Relaxed structures from a DFT study of a vacancy of S in free-standing monolayer MoSSe (Janus 2H)

They can include metastable forms and reference structures, such as a clean host or a free molecule. Learned potentials proposed many of the starting structures, and made any amorphous part.

A slab (Mo36S35Se36, charge +2), relaxed in r2SCAN+rVV10:
107
Lattice="19.4219 0 0 -9.7109 16.8198 0 0 0 19" pbc="T T F"
Se 0 1.868 7.866
Se 3.235 1.889 7.865
Se 6.473 1.877 7.909
Se 9.711 1.875 7.912
Se 12.949 1.877 7.909
Se 16.188 1.889 7.865
Se -1.635 4.659 7.865
Se 1.636 4.659 7.865
Se 4.86 4.675 7.916
Se 8.094 4.677 7.922
Se 11.329 4.677 7.922
Se 14.562 4.675 7.916
Se -3.243 7.47 7.909
Se 0 7.468 7.894
Se 3.244 7.47 7.909
Se 6.479 7.474 7.922
Se 9.711 7.475 7.929
Se 12.944 7.474 7.922
Se -4.861 10.276 7.912
Se -1.621 10.275 7.898
Se 1.622 10.275 7.898
Se 4.861 10.276 7.912
Se 8.097 10.275 7.923
Se 11.326 10.275 7.923
Se -6.481 13.079 7.91
Se -3.241 13.081 7.899
Se 0 13.082 7.893
Se 3.242 13.081 7.899
Se 6.482 13.079 7.91
Se 9.711 13.077 7.916
Se -8.111 15.877 7.866
Se -4.861 15.889 7.894
Se -1.62 15.89 7.899
Se 1.621 15.89 7.899
Se 4.862 15.889 7.894
Se 8.112 15.877 7.866
Mo 0 0.021 9.538
Mo -1.6 2.792 9.538
Mo 1.6 2.792 9.537
Mo 3.205 0.019 9.562
Mo 6.466 0.001 9.59
Mo 9.711 -0.001 9.594
Mo 12.957 0.001 9.59
Mo 16.217 0.018 9.562
Mo 4.845 2.798 9.602
Mo 8.091 2.804 9.608
Mo 11.331 2.804 9.608
Mo 14.578 2.798 9.602
Mo -3.227 5.599 9.602
Mo 0 5.569 9.561
Mo 3.228 5.599 9.602
Mo 6.47 5.604 9.616
Mo 9.711 5.605 9.619
Mo 12.953 5.604 9.616
Mo -4.855 8.408 9.608
Mo -1.615 8.402 9.59
Mo 1.616 8.402 9.59
Mo 4.855 8.408 9.608
Mo 8.091 8.411 9.619
Mo 11.331 8.411 9.62
Mo -6.475 11.214 9.608
Mo -3.236 11.213 9.594
Mo 0 11.212 9.586
Mo 3.237 11.213 9.594
Mo 6.476 11.214 9.608
Mo 9.711 11.218 9.616
Mo -8.094 14.028 9.602
Mo -4.861 14.023 9.591
Mo -1.619 14.017 9.586
Mo 1.62 14.017 9.586
Mo 4.861 14.023 9.59
Mo 8.094 14.028 9.602
S 3.163 1.868 11.074
S 6.463 1.861 11.113
S 9.711 1.861 11.122
S 12.959 1.861 11.113
S 16.26 1.868 11.074
S -1.58 4.608 11.074
S 1.581 4.608 11.074
S 4.844 4.665 11.117
S 8.09 4.666 11.133
S 11.332 4.666 11.133
S 14.579 4.665 11.117
S 0 7.447 11.098
S -3.224 7.47 11.113
S 3.225 7.47 11.113
S 6.468 7.476 11.133
S 9.711 7.475 11.135
S 12.955 7.476 11.133
S -4.848 10.283 11.122
S -1.613 10.276 11.109
S 1.614 10.276 11.109
S 4.849 10.283 11.122
S 8.089 10.284 11.133
S 11.333 10.284 11.133
S -6.472 13.096 11.114
S -3.236 13.087 11.109
S 0 13.082 11.106
S 3.237 13.087 11.109
S 6.473 13.095 11.114
S 9.711 13.096 11.117
S -4.88 15.9 11.099
S -1.623 15.882 11.109
S 1.623 15.882 11.109
S 4.881 15.9 11.099
S -8.128 15.95 11.075
S 8.129 15.95 11.075

A slab (Mo36S35Se36, charge +2, net moment 2 μB), relaxed in r2SCAN+rVV10:
107
Lattice="19.4219 0 0 -9.7109 16.8198 0 0 0 19" pbc="T T F"
Se 0 1.868 7.912
Se 3.236 1.89 7.872
Se 6.472 1.875 7.91
Se 9.711 1.872 7.916
Se 12.949 1.875 7.909
Se 16.186 1.889 7.871
Se -1.636 4.66 7.871
Se 1.637 4.66 7.872
Se 4.857 4.673 7.913
Se 8.092 4.674 7.916
Se 11.329 4.674 7.916
Se 14.564 4.673 7.912
Se -3.241 7.471 7.908
Se 0 7.465 7.904
Se 3.242 7.471 7.909
Se 6.476 7.474 7.916
Se 9.711 7.475 7.917
Se 12.946 7.474 7.915
Se -4.859 10.277 7.915
Se -1.62 10.274 7.915
Se 1.621 10.274 7.916
Se 4.859 10.276 7.916
Se 8.094 10.277 7.916
Se 11.327 10.277 7.915
Se -6.48 13.08 7.908
Se -3.241 13.083 7.915
Se 0 13.082 7.92
Se 3.242 13.082 7.916
Se 6.48 13.08 7.909
Se 9.711 13.08 7.912
Se -8.111 15.876 7.872
Se -4.864 15.89 7.904
Se -1.621 15.889 7.916
Se 1.621 15.889 7.916
Se 4.864 15.89 7.904
Se 8.112 15.876 7.872
Mo 3.2 0.022 9.569
Mo 6.462 0.008 9.601
Mo 9.711 0.005 9.608
Mo 12.96 0.008 9.601
Mo 16.223 0.021 9.569
Mo 1.623 2.806 9.552
Mo 4.848 2.802 9.601
Mo 8.089 2.806 9.607
Mo 11.333 2.806 9.607
Mo 14.574 2.802 9.6
Mo 17.799 2.806 9.552
Mo -3.233 5.6 9.6
Mo 0 5.563 9.569
Mo 3.232 5.6 9.601
Mo 6.473 5.606 9.609
Mo 9.711 5.607 9.61
Mo 12.949 5.606 9.608
Mo -1.62 8.396 9.6
Mo 1.62 8.395 9.601
Mo 4.857 8.405 9.607
Mo 8.093 8.41 9.61
Mo 11.329 8.409 9.609
Mo 14.566 8.405 9.606
Mo -3.242 11.21 9.607
Mo 0 11.206 9.609
Mo 3.242 11.211 9.608
Mo 6.478 11.214 9.607
Mo 9.711 11.214 9.609
Mo 12.943 11.215 9.606
Mo -8.096 14.023 9.601
Mo -4.868 14.022 9.6
Mo -1.624 14.02 9.609
Mo 1.624 14.019 9.609
Mo 4.869 14.022 9.601
Mo 8.096 14.024 9.601
Mo 9.711 16.814 9.552
S 3.182 1.874 11.092
S 6.464 1.87 11.123
S 9.711 1.873 11.124
S 12.958 1.871 11.122
S 16.24 1.874 11.091
S -1.596 4.622 11.091
S 1.595 4.621 11.092
S 4.85 4.669 11.123
S 8.091 4.672 11.128
S 11.331 4.672 11.128
S 14.572 4.669 11.122
S 0 7.435 11.104
S -3.234 7.466 11.122
S 3.234 7.466 11.123
S 6.473 7.474 11.128
S 9.711 7.475 11.129
S 12.949 7.474 11.127
S -4.86 10.276 11.124
S -1.621 10.266 11.119
S 1.62 10.266 11.119
S 4.86 10.276 11.124
S 8.093 10.28 11.128
S 11.329 10.28 11.127
S -6.481 13.089 11.122
S -3.249 13.086 11.119
S 0 13.082 11.119
S 3.249 13.087 11.119
S 6.481 13.089 11.123
S 9.711 13.088 11.122
S -8.124 15.93 11.091
S -4.89 15.905 11.105
S -1.628 15.893 11.119
S 1.629 15.893 11.119
S 4.89 15.905 11.104
S 8.125 15.93 11.091

A slab (Mo36S35Se36), relaxed in r2SCAN+rVV10:
107
Lattice="19.4219 0 0 -9.7109 16.8198 0 0 0 19" pbc="T T F"
Se 0.001 1.869 7.83
Se 3.23 1.886 7.882
Se 6.473 1.874 7.935
Se 9.711 1.873 7.946
Se 12.95 1.874 7.934
Se 16.192 1.887 7.88
Se -1.631 4.658 7.881
Se 1.629 4.656 7.882
Se 4.86 4.674 7.934
Se 14.562 4.675 7.934
Se -3.242 7.472 7.935
Se 0 7.475 7.92
Se 3.241 7.471 7.935
Se -4.859 10.276 7.946
Se -1.621 10.277 7.937
Se 1.621 10.277 7.937
Se 4.859 10.276 7.946
Se -6.479 13.079 7.935
Se -3.239 13.08 7.937
Se 0 13.081 7.937
Se 3.24 13.08 7.936
Se 6.479 13.079 7.934
Se 9.711 13.076 7.933
Se -8.111 15.882 7.882
Se -4.855 15.885 7.92
Se -1.618 15.888 7.937
Se 1.619 15.888 7.936
Se 4.856 15.885 7.919
Se 8.112 15.881 7.88
Se 8.094 4.674 7.952
Se 11.328 4.674 7.952
Se 6.476 7.475 7.952
Se 9.711 7.475 7.957
Se 12.945 7.475 7.952
Se 8.094 10.276 7.952
Se 11.328 10.276 7.952
Mo 0 0.055 9.531
Mo -1.571 2.776 9.531
Mo 1.571 2.774 9.533
Mo 3.205 0.018 9.577
Mo 6.464 0.004 9.62
Mo 9.711 0.001 9.63
Mo 12.959 0.004 9.619
Mo 16.218 0.018 9.575
Mo 4.836 2.802 9.613
Mo 8.086 2.801 9.636
Mo 11.336 2.802 9.636
Mo 14.587 2.803 9.611
Mo -3.227 5.59 9.612
Mo 0 5.568 9.577
Mo 3.227 5.588 9.612
Mo 6.468 5.603 9.638
Mo 9.711 5.605 9.646
Mo 12.953 5.603 9.638
Mo -4.851 8.405 9.636
Mo -1.617 8.398 9.62
Mo 1.617 8.398 9.62
Mo 4.851 8.404 9.636
Mo 8.091 8.41 9.646
Mo 11.33 8.41 9.646
Mo -6.476 11.219 9.636
Mo -3.238 11.212 9.63
Mo 0 11.209 9.626
Mo 3.238 11.212 9.63
Mo 6.476 11.219 9.636
Mo 9.711 11.219 9.638
Mo -8.102 14.033 9.612
Mo -4.865 14.023 9.62
Mo -1.621 14.017 9.626
Mo 1.622 14.018 9.625
Mo 4.865 14.023 9.619
Mo 8.103 14.033 9.611
S 3.146 1.868 11.096
S 6.449 1.867 11.147
S 12.975 1.867 11.146
S 16.278 1.867 11.094
S -1.572 4.593 11.095
S 1.572 4.592 11.095
S 4.836 4.66 11.147
S 14.586 4.66 11.146
S 0 7.434 11.124
S -3.223 7.453 11.147
S 3.223 7.453 11.146
S -1.616 10.268 11.147
S 1.617 10.268 11.146
S -6.486 13.105 11.146
S -3.245 13.088 11.146
S 0.001 13.082 11.147
S 3.245 13.089 11.146
S 6.486 13.105 11.146
S 9.711 13.104 11.146
S -4.891 15.905 11.124
S -1.628 15.888 11.146
S 1.629 15.888 11.146
S 4.892 15.906 11.122
S -8.138 15.965 11.094
S 8.138 15.966 11.094
S 9.712 1.866 11.156
S 8.086 4.666 11.164
S 11.336 4.666 11.164
S 6.466 7.471 11.164
S 9.711 7.475 11.17
S 12.955 7.472 11.164
S -4.853 10.279 11.157
S 4.853 10.279 11.157
S 8.091 10.287 11.164
S 11.33 10.287 11.164

A slab (Mo36S35Se36, net moment 2 μB), relaxed in r2SCAN+rVV10:
107
Lattice="19.4219 0 0 -9.7109 16.8198 0 0 0 19" pbc="T T F"
Se 16.15 1.868 7.847
Se 0 1.876 7.92
Se 3.268 1.873 7.857
Se 6.485 1.869 7.915
Se 9.709 1.868 7.921
Se 12.933 1.867 7.909
Se -1.626 4.692 7.864
Se 1.629 4.681 7.877
Se 4.861 4.675 7.92
Se 8.093 4.675 7.927
Se 11.324 4.675 7.923
Se 14.558 4.677 7.909
Se -3.242 7.482 7.916
Se 0.002 7.47 7.92
Se 3.243 7.477 7.924
Se 6.477 7.478 7.934
Se 9.709 7.48 7.936
Se 12.943 7.48 7.928
Se -4.86 10.282 7.93
Se -1.618 10.278 7.925
Se 1.621 10.276 7.928
Se 4.86 10.28 7.936
Se 8.095 10.282 7.94
Se 11.326 10.283 7.938
Se -6.481 13.083 7.929
Se -3.238 13.079 7.924
Se 0.001 13.078 7.925
Se 3.24 13.078 7.926
Se 6.482 13.082 7.932
Se 9.711 13.086 7.939
Se -8.109 15.88 7.894
Se -4.854 15.882 7.914
Se -1.617 15.882 7.919
Se 1.617 15.881 7.918
Se 4.856 15.88 7.914
Se 8.112 15.881 7.898
Mo 1.679 2.778 9.53
Mo 17.738 2.793 9.514
Mo 0.009 0.012 9.574
Mo 3.22 0.019 9.58
Mo 6.474 0.001 9.605
Mo 12.949 0.002 9.603
Mo 16.203 0.02 9.58
Mo 4.856 2.792 9.599
Mo 8.093 2.802 9.613
Mo 11.328 2.802 9.61
Mo 14.564 2.793 9.588
Mo -3.234 5.603 9.591
Mo -0.001 5.578 9.588
Mo 3.233 5.6 9.602
Mo 6.475 5.604 9.619
Mo 9.711 5.606 9.62
Mo 12.946 5.605 9.611
Mo -4.856 8.409 9.616
Mo -1.619 8.404 9.609
Mo 1.619 8.403 9.614
Mo 4.855 8.408 9.623
Mo 8.092 8.411 9.628
Mo 11.329 8.412 9.625
Mo -6.476 11.218 9.624
Mo -3.237 11.213 9.617
Mo 0 11.21 9.616
Mo 3.237 11.213 9.621
Mo 6.477 11.218 9.628
Mo 9.711 11.219 9.632
Mo -8.092 14.031 9.622
Mo -4.858 14.019 9.612
Mo -1.619 14.016 9.612
Mo 1.62 14.016 9.613
Mo 4.859 14.02 9.614
Mo 8.095 14.031 9.623
Mo 0 16.818 9.61
S 3.206 1.863 11.114
S 6.47 1.865 11.13
S 9.712 1.865 11.135
S 12.954 1.868 11.124
S 16.216 1.871 11.104
S -1.609 4.609 11.082
S 1.602 4.603 11.086
S 4.847 4.66 11.125
S 8.092 4.667 11.141
S 11.333 4.668 11.137
S 14.575 4.661 11.115
S -0.002 7.447 11.121
S -3.232 7.462 11.129
S 3.23 7.461 11.136
S 6.471 7.47 11.147
S 9.712 7.473 11.147
S 12.952 7.47 11.14
S -4.853 10.278 11.142
S -1.618 10.271 11.137
S 1.616 10.272 11.14
S 4.853 10.279 11.146
S -6.473 13.093 11.141
S -3.238 13.086 11.136
S 0 13.082 11.136
S 3.239 13.087 11.138
S 6.474 13.095 11.144
S 9.712 13.097 11.146
S -8.111 15.943 11.11
S -4.873 15.899 11.117
S -1.622 15.887 11.132
S 1.623 15.888 11.132
S 4.874 15.902 11.117
S 8.119 15.947 11.105
S 8.092 10.282 11.153
S 11.332 10.281 11.15

A slab (Mo36S35Se36, charge +1, net moment 1 μB), relaxed in r2SCAN+rVV10:
107
Lattice="19.4219 0 0 -9.7109 16.8198 0 0 0 19" pbc="T T F"
Se 0 1.869 7.883
Se 3.235 1.889 7.869
Se 6.473 1.875 7.907
Se 9.711 1.874 7.911
Se 12.95 1.876 7.907
Se 16.188 1.889 7.868
Se -1.635 4.661 7.869
Se 1.634 4.66 7.87
Se 4.859 4.674 7.913
Se 8.093 4.675 7.917
Se 11.329 4.675 7.917
Se 14.564 4.674 7.913
Se -3.242 7.471 7.907
Se 0 7.468 7.898
Se 3.242 7.471 7.907
Se 6.477 7.474 7.917
Se 9.711 7.475 7.92
Se 12.945 7.474 7.917
Se -4.859 10.276 7.91
Se -1.62 10.275 7.902
Se 1.621 10.275 7.902
Se 4.86 10.276 7.91
Se 8.095 10.275 7.916
Se 11.327 10.276 7.916
Se -6.48 13.079 7.907
Se -3.241 13.081 7.902
Se 0 13.082 7.9
Se 3.241 13.081 7.902
Se 6.48 13.079 7.906
Se 9.711 13.078 7.911
Se -8.111 15.877 7.868
Se -4.861 15.888 7.897
Se -1.62 15.889 7.902
Se 1.621 15.889 7.902
Se 4.862 15.889 7.897
Se 8.112 15.877 7.867
Mo 0.001 0.012 9.541
Mo -1.608 2.798 9.542
Mo 1.609 2.797 9.543
Mo 3.204 0.019 9.564
Mo 6.466 0.004 9.592
Mo 9.711 0.001 9.595
Mo 12.957 0.004 9.591
Mo 16.219 0.019 9.563
Mo 4.846 2.8 9.599
Mo 8.09 2.804 9.604
Mo 11.332 2.804 9.604
Mo 14.577 2.8 9.598
Mo -3.23 5.6 9.598
Mo 0 5.568 9.565
Mo 3.23 5.599 9.599
Mo 6.472 5.604 9.609
Mo 9.711 5.606 9.611
Mo 12.951 5.605 9.609
Mo -4.855 8.407 9.604
Mo -1.618 8.401 9.592
Mo 1.618 8.401 9.592
Mo 4.855 8.407 9.604
Mo 8.092 8.41 9.61
Mo 11.33 8.41 9.61
Mo -6.476 11.214 9.603
Mo -3.238 11.212 9.595
Mo 0 11.21 9.591
Mo 3.239 11.212 9.595
Mo 6.476 11.214 9.603
Mo 9.711 11.216 9.608
Mo -8.095 14.026 9.597
Mo -4.863 14.022 9.591
Mo -1.621 14.018 9.59
Mo 1.622 14.018 9.59
Mo 4.864 14.021 9.591
Mo 8.096 14.026 9.597
S 3.173 1.87 11.084
S 6.465 1.865 11.119
S 9.712 1.865 11.123
S 12.959 1.865 11.118
S 16.25 1.87 11.083
S -1.588 4.616 11.084
S 1.588 4.615 11.085
S 4.847 4.667 11.121
S 8.091 4.669 11.131
S 11.332 4.669 11.131
S 14.575 4.667 11.12
S 0 7.444 11.102
S -3.229 7.469 11.119
S 3.229 7.469 11.118
S 6.47 7.475 11.131
S 9.711 7.475 11.133
S 12.952 7.475 11.131
S -4.852 10.28 11.123
S -1.616 10.273 11.114
S 1.617 10.273 11.114
S 4.853 10.28 11.123
S 8.091 10.282 11.131
S 11.331 10.282 11.13
S -6.476 13.092 11.118
S -3.24 13.087 11.113
S 0.001 13.082 11.111
S 3.241 13.087 11.113
S 6.476 13.092 11.117
S 9.711 13.091 11.12
S -8.127 15.941 11.083
S -4.882 15.901 11.101
S -1.624 15.886 11.114
S 1.625 15.886 11.113
S 4.884 15.901 11.101
S 8.127 15.94 11.082

A slab (Mo36S35Se36, charge +1, net moment 3 μB), relaxed in r2SCAN+rVV10:
107
Lattice="19.4219 0 0 -9.7109 16.8198 0 0 0 19" pbc="T T F"
Se 3.282 1.862 7.847
Se 16.14 1.863 7.848
Se 6.488 1.868 7.917
Se 9.711 1.868 7.921
Se 12.934 1.868 7.917
Se -1.621 4.694 7.883
Se 1.621 4.694 7.882
Se 4.863 4.678 7.915
Se 8.098 4.675 7.924
Se 11.324 4.675 7.924
Se 14.559 4.678 7.916
Se -3.247 7.48 7.92
Se 0 7.488 7.914
Se 3.247 7.48 7.92
Se 6.479 7.479 7.931
Se 9.711 7.481 7.932
Se 12.943 7.479 7.931
Se -4.861 10.283 7.93
Se -1.621 10.279 7.928
Se 1.621 10.279 7.928
Se 4.862 10.283 7.93
Se 8.097 10.281 7.937
Se 11.325 10.281 7.937
Se -6.481 13.08 7.931
Se -3.24 13.078 7.926
Se 0 13.08 7.924
Se 3.24 13.078 7.926
Se 6.481 13.081 7.931
Se 9.711 13.084 7.94
Se -8.11 15.875 7.9
Se -4.855 15.879 7.918
Se -1.616 15.881 7.92
Se 1.616 15.881 7.919
Se 4.855 15.879 7.918
Se 8.111 15.875 7.9
Se 0 1.88 7.956
Mo 1.721 2.779 9.527
Mo 17.701 2.779 9.529
Mo 3.217 0.019 9.587
Mo 6.476 0 9.607
Mo 9.711 0 9.612
Mo 12.946 -0.001 9.607
Mo 16.205 0.019 9.586
Mo 4.855 2.797 9.599
Mo 8.095 2.803 9.614
Mo 11.327 2.803 9.614
Mo 14.567 2.797 9.599
Mo -3.233 5.6 9.6
Mo 0 5.617 9.594
Mo 3.233 5.601 9.599
Mo 6.478 5.602 9.616
Mo 9.711 5.609 9.62
Mo 12.944 5.602 9.616
Mo -4.857 8.414 9.62
Mo -1.624 8.401 9.613
Mo 1.624 8.401 9.612
Mo 4.857 8.414 9.62
Mo 8.094 8.411 9.626
Mo 11.328 8.411 9.626
Mo -3.238 11.211 9.62
Mo 0 11.214 9.618
Mo 3.238 11.211 9.62
Mo 6.478 11.215 9.626
Mo 9.711 11.218 9.632
Mo 12.944 11.214 9.626
Mo -8.091 14.025 9.627
Mo -4.86 14.018 9.616
Mo -1.62 14.015 9.615
Mo 1.621 14.015 9.614
Mo 4.86 14.018 9.616
Mo 8.091 14.025 9.627
Mo 9.71 16.816 9.584
S 3.222 1.861 11.126
S 6.47 1.868 11.129
S 9.711 1.867 11.139
S 12.952 1.868 11.129
S 16.2 1.86 11.126
S -1.6 4.608 11.088
S 1.6 4.608 11.087
S 4.851 4.666 11.125
S 8.094 4.669 11.142
S 11.328 4.669 11.142
S 14.571 4.666 11.126
S -3.237 7.462 11.135
S 0 7.467 11.13
S 3.238 7.462 11.135
S 6.472 7.471 11.143
S 9.711 7.475 11.149
S 12.95 7.471 11.143
S -4.855 10.279 11.147
S -1.618 10.272 11.14
S 1.618 10.272 11.139
S 4.856 10.279 11.147
S -6.472 13.089 11.146
S -3.24 13.084 11.14
S 0 13.084 11.139
S 3.24 13.084 11.14
S 6.472 13.089 11.146
S 9.711 13.092 11.148
S -8.114 15.935 11.115
S -4.872 15.898 11.121
S -1.621 15.886 11.135
S 1.621 15.886 11.135
S 4.873 15.898 11.12
S 8.114 15.936 11.115
S 8.092 10.279 11.152
S 11.33 10.279 11.153

A slab (Mo36S35Se36, charge +1, net moment 1 μB), relaxed in HSE06:
107
Lattice="19.289 0 0 -9.6445 16.7047 0 0 0 19" pbc="T T F"
Se 0 1.857 7.919
Se 3.213 1.878 7.88
Se 6.43 1.862 7.911
Se 9.645 1.86 7.915
Se 12.859 1.862 7.912
Se 16.076 1.878 7.881
Se -1.626 4.629 7.88
Se 1.626 4.629 7.88
Se 4.825 4.642 7.917
Se 8.038 4.643 7.919
Se 11.251 4.643 7.919
Se 14.464 4.642 7.917
Se -3.22 7.422 7.912
Se 0 7.416 7.907
Se 3.22 7.422 7.911
Se 6.433 7.423 7.919
Se 9.644 7.424 7.921
Se 12.856 7.423 7.919
Se -4.826 10.206 7.914
Se -1.609 10.205 7.909
Se 1.609 10.205 7.909
Se 4.826 10.206 7.914
Se 8.039 10.206 7.918
Se 11.25 10.206 7.918
Se -6.434 12.989 7.911
Se -3.218 12.993 7.909
Se 0 12.993 7.908
Se 3.219 12.993 7.909
Se 6.435 12.989 7.911
Se 9.645 12.989 7.917
Se -8.056 15.766 7.88
Se -4.83 15.781 7.906
Se -1.609 15.78 7.909
Se 1.61 15.78 7.909
Se 4.831 15.781 7.907
Se 8.057 15.767 7.88
Mo 3.181 0.019 9.568
Mo 6.422 0.005 9.59
Mo 9.645 0.002 9.593
Mo 12.867 0.005 9.59
Mo 16.109 0.02 9.568
Mo 1.613 2.788 9.552
Mo 4.816 2.782 9.596
Mo 8.035 2.786 9.599
Mo 11.254 2.786 9.599
Mo 14.473 2.783 9.596
Mo 17.676 2.788 9.552
Mo 0 5.529 9.569
Mo -3.211 5.564 9.596
Mo 3.21 5.564 9.596
Mo 6.429 5.567 9.603
Mo 9.644 5.568 9.604
Mo 12.86 5.568 9.603
Mo -1.608 8.344 9.591
Mo 1.608 8.344 9.59
Mo 4.823 8.35 9.599
Mo 8.037 8.352 9.604
Mo 11.252 8.352 9.604
Mo 14.466 8.35 9.599
Mo -3.216 11.136 9.593
Mo 0 11.133 9.59
Mo 3.217 11.136 9.593
Mo 6.432 11.137 9.599
Mo 9.645 11.137 9.603
Mo 12.857 11.137 9.599
Mo -8.038 13.926 9.596
Mo -4.831 13.924 9.59
Mo -1.61 13.922 9.59
Mo 1.611 13.922 9.59
Mo 4.831 13.924 9.59
Mo 8.039 13.926 9.596
Mo 9.645 16.698 9.551
S 3.166 1.859 11.083
S 6.424 1.854 11.111
S 9.645 1.855 11.113
S 12.865 1.854 11.111
S 16.123 1.859 11.083
S -1.586 4.597 11.083
S 1.586 4.597 11.083
S 4.818 4.638 11.113
S 8.036 4.638 11.119
S 11.252 4.639 11.119
S 14.471 4.638 11.113
S -3.21 7.421 11.111
S 0 7.395 11.094
S 3.211 7.421 11.111
S 6.428 7.424 11.119
S 9.644 7.424 11.12
S 12.861 7.425 11.119
S -4.821 10.209 11.113
S -1.606 10.203 11.106
S 1.606 10.203 11.106
S 4.821 10.209 11.113
S 8.036 10.21 11.119
S 11.253 10.21 11.119
S -6.43 12.998 11.11
S -3.219 12.997 11.105
S 0 12.993 11.104
S 3.22 12.997 11.105
S 6.431 12.998 11.11
S 9.645 12.996 11.113
S -8.064 15.817 11.082
S -4.848 15.791 11.093
S -1.613 15.778 11.106
S 1.613 15.778 11.106
S 4.849 15.791 11.094
S 8.065 15.817 11.083

A slab (Mo36S35Se36), relaxed in HSE06:
107
Lattice="19.289 0 0 -9.6445 16.7047 0 0 0 19" pbc="T T F"
Se -0.001 1.857 7.839
Se 3.207 1.876 7.888
Se 6.429 1.862 7.941
Se 12.86 1.862 7.943
Se 16.081 1.876 7.89
Se -1.621 4.623 7.889
Se 1.621 4.624 7.889
Se 4.828 4.644 7.941
Se 14.462 4.643 7.942
Se -3.219 7.42 7.942
Se 0 7.424 7.927
Se 3.22 7.421 7.942
Se -1.61 10.207 7.945
Se 1.61 10.207 7.945
Se -6.436 12.991 7.942
Se -3.217 12.991 7.945
Se 0 12.992 7.946
Se 3.217 12.991 7.945
Se 6.435 12.99 7.942
Se 9.644 12.986 7.942
Se -8.058 15.773 7.889
Se -4.822 15.777 7.926
Se -1.607 15.779 7.945
Se 1.608 15.779 7.945
Se 4.822 15.777 7.927
Se 8.058 15.773 7.889
Se 9.645 1.86 7.954
Se 8.039 4.642 7.959
Se 11.251 4.642 7.959
Se 6.433 7.425 7.959
Se 9.645 7.424 7.965
Se 12.857 7.424 7.959
Se -4.826 10.206 7.954
Se 4.826 10.206 7.954
Se 8.038 10.206 7.959
Se 11.251 10.206 7.959
Mo 0 0.055 9.53
Mo -1.56 2.756 9.532
Mo 1.56 2.757 9.531
Mo 3.182 0.02 9.574
Mo 6.419 0.005 9.618
Mo 9.645 0.001 9.63
Mo 12.87 0.005 9.62
Mo 16.108 0.019 9.576
Mo 4.802 2.785 9.61
Mo 8.031 2.783 9.635
Mo 11.258 2.783 9.636
Mo 14.487 2.784 9.612
Mo 0 5.529 9.575
Mo -3.205 5.551 9.612
Mo 3.206 5.551 9.611
Mo 6.425 5.565 9.637
Mo 9.645 5.567 9.645
Mo 12.864 5.565 9.638
Mo -4.818 8.347 9.636
Mo -1.606 8.34 9.619
Mo 1.606 8.34 9.619
Mo 4.818 8.347 9.635
Mo 8.036 8.353 9.645
Mo 11.253 8.353 9.645
Mo -6.432 11.143 9.636
Mo -3.216 11.136 9.63
Mo 0 11.133 9.626
Mo 3.216 11.136 9.63
Mo 6.432 11.142 9.636
Mo 9.645 11.142 9.638
Mo -8.048 13.938 9.611
Mo -4.832 13.928 9.619
Mo -1.611 13.922 9.626
Mo 1.61 13.922 9.626
Mo 4.832 13.927 9.62
Mo 8.048 13.937 9.612
S 3.124 1.855 11.087
S 6.403 1.855 11.138
S 9.644 1.854 11.149
S 12.885 1.855 11.139
S 16.165 1.854 11.089
S -1.56 4.562 11.088
S 1.561 4.562 11.088
S 4.804 4.629 11.138
S 14.486 4.629 11.14
S -3.201 7.402 11.139
S 0 7.382 11.115
S 3.201 7.402 11.138
S -4.82 10.21 11.149
S -1.606 10.197 11.139
S 1.605 10.197 11.139
S 4.82 10.209 11.149
S -6.442 13.016 11.138
S -3.224 13 11.139
S 0 12.992 11.14
S 3.223 12.999 11.139
S 6.442 13.016 11.139
S 9.645 13.015 11.14
S -4.859 15.798 11.114
S -1.618 15.781 11.138
S 1.617 15.78 11.139
S 4.859 15.797 11.115
S -8.081 15.857 11.087
S 8.082 15.856 11.088
S 8.031 4.635 11.155
S 11.258 4.636 11.156
S 6.423 7.421 11.155
S 9.645 7.424 11.161
S 12.867 7.421 11.156
S 8.036 10.216 11.156
S 11.253 10.217 11.156
